Relaxed crystal structures

RbGeCl3 (P21/m), relaxed in PBE:
{"group": "P2_1/m", "cell": {"a": 5.893, "b": 7.242, "c": 8.509, "beta": 108.4}, "sites": [["Rb", "2e", 0.1652, 0.25, 0.3043], ["Ge", "2e", 0.439, 0.25, 0.8711], ["Cl", "2e", 0.8455, 0.25, 0.8876], ["Cl", "4f", 0.3268, 0.0084, 0.6764]]}

RbCaCl3 (Pnma), relaxed in PBE:
{"group": "Pnma", "cell": {"a": 7.681, "b": 10.741, "c": 7.522}, "sites": [["Rb", "4c", 0.0483, 0.25, 0.9876], ["Ca", "4b", 0, 0, 0.5], ["Cl", "4c", 0.4833, 0.25, 0.0726], ["Cl", "8d", 0.2904, 0.0379, 0.7082]]}

RbLiCl2 (Cmcm), relaxed in PBE:
{"group": "Cmcm", "cell": {"a": 4.178, "b": 14.577, "c": 7.317}, "sites": [["Rb", "4c", 0, 0.37, 0.25], ["Li", "4c", 0, 0.1027, 0.25], ["Cl", "4a", 0, 0, 0], ["Cl", "4c", 0, 0.6884, 0.25]]}

Rb2BeCl4 (P21/m), relaxed in PBE:
{"group": "P2_1/m", "cell": {"a": 6.91, "b": 7.043, "c": 9.455, "beta": 106.78}, "sites": [["Rb", "2e", 0.208, 0.75, 0.4314], ["Rb", "2e", 0.2907, 0.75, 0.9656], ["Be", "2e", 0.3071, 0.25, 0.2187], ["Cl", "2e", 0.1739, 0.25, 0.9952], ["Cl", "2e", 0.0992, 0.25, 0.3359], ["Cl", "4f", 0.4879, 0.0163, 0.2721]]}

RbLiBeCl4 (I-4), relaxed in PBE:
{"group": "I-4", "cell": {"a": 6.764, "c": 8.528}, "sites": [["Be", "2a", 0, 0, 0], ["Rb", "2b", 0, 0, 0.5], ["Li", "2c", 0, 0.5, 0.25], ["Cl", "8g", 0.1384, 0.2054, 0.1375]]}

Rb2LiLuCl6 (Fm-3m), relaxed in PBE:
{"group": "Fm-3m", "cell": {"a": 10.386}, "sites": [["Lu", "4a", 0, 0, 0], ["Li", "4b", 0.5, 0.5, 0.5], ["Rb", "8c", 0.25, 0.25, 0.25], ["Cl", "24e", 0.2494, 0, 0]]}

RbLiBe2Cl6 (P1), relaxed in PBE:
{"group": "P1", "cell": {"a": 6.489, "b": 6.061, "c": 6.741, "alpha": 95.8, "beta": 103.57, "gamma": 102.26}, "sites": [["Rb", "1a", 0, 0, 0], ["Li", "1a", 0.2186, 0.4935, 0.5987], ["Be", "1a", 0.6148, 0.2114, 0.4658], ["Be", "1a", 0.4637, 0.6418, 0.1888], ["Cl", "1a", 0.3372, 0.1554, 0.55], ["Cl", "1a", 0.1748, 0.5833, 0.2547], ["Cl", "1a", 0.874, 0.4044, 0.6844], ["Cl", "1a", 0.4463, 0.7389, 0.9106], ["Cl", "1a", 0.5785, 0.3456, 0.19], ["Cl", "1a", 0.6991, 0.8982, 0.4042]]}

RbLiBe2Cl6 (C2/c), relaxed in PBE:
{"group": "C2/c", "cell": {"a": 12.533, "b": 15.299, "c": 5.936, "beta": 100.09}, "sites": [["Rb", "4e", 0, 0.2983, 0.25], ["Li", "4e", 0, 0.9887, 0.25], ["Be", "8f", 0.2632, 0.069, 0.0971], ["Cl", "8f", 0.0974, 0.0898, 0.0594], ["Cl", "8f", 0.345, 0.1703, 0.2272], ["Cl", "8f", 0.2994, 0.048, 0.7701]]}

KLiBe2Cl6 (C2/c), no spin, relaxed in PBE:
{"group": "C2/c", "cell": {"a": 12.379, "b": 11.623, "c": 6.59, "beta": 106.34}, "sites": [["K", "4e", 0, 0.3093, 0.25], ["Li", "4e", 0, 0.9071, 0.25], ["Be", "8f", 0.2822, 0.0873, 0.2219], ["Cl", "8f", 0.1146, 0.0761, 0.1347], ["Cl", "8f", 0.3458, 0.2426, 0.2994], ["Cl", "8f", 0.3509, 0.0243, 0.9829]]}

RbLiBeCl4 (I222), relaxed in PBE:
{"group": "I222", "cell": {"a": 8.307, "b": 8.103, "c": 5.869}, "sites": [["Rb", "2a", 0, 0, 0], ["Be", "2b", 0.5, 0, 0], ["Li", "2d", 0, 0.5, 0], ["Cl", "8k", 0.3615, 0.1432, 0.2093]]}

RbBe2Cl5 (P31m), relaxed in PBE:
{"group": "P31m", "cell": {"a": 6.066, "c": 6.498}, "sites": [["Rb", "1a", 0, 0, 0.49], ["Be", "2b", "1/3", "2/3", 0.0954], ["Cl", "2b", "1/3", "2/3", 0.3935], ["Cl", "3c", 0.3734, 0, -0.0333]]}
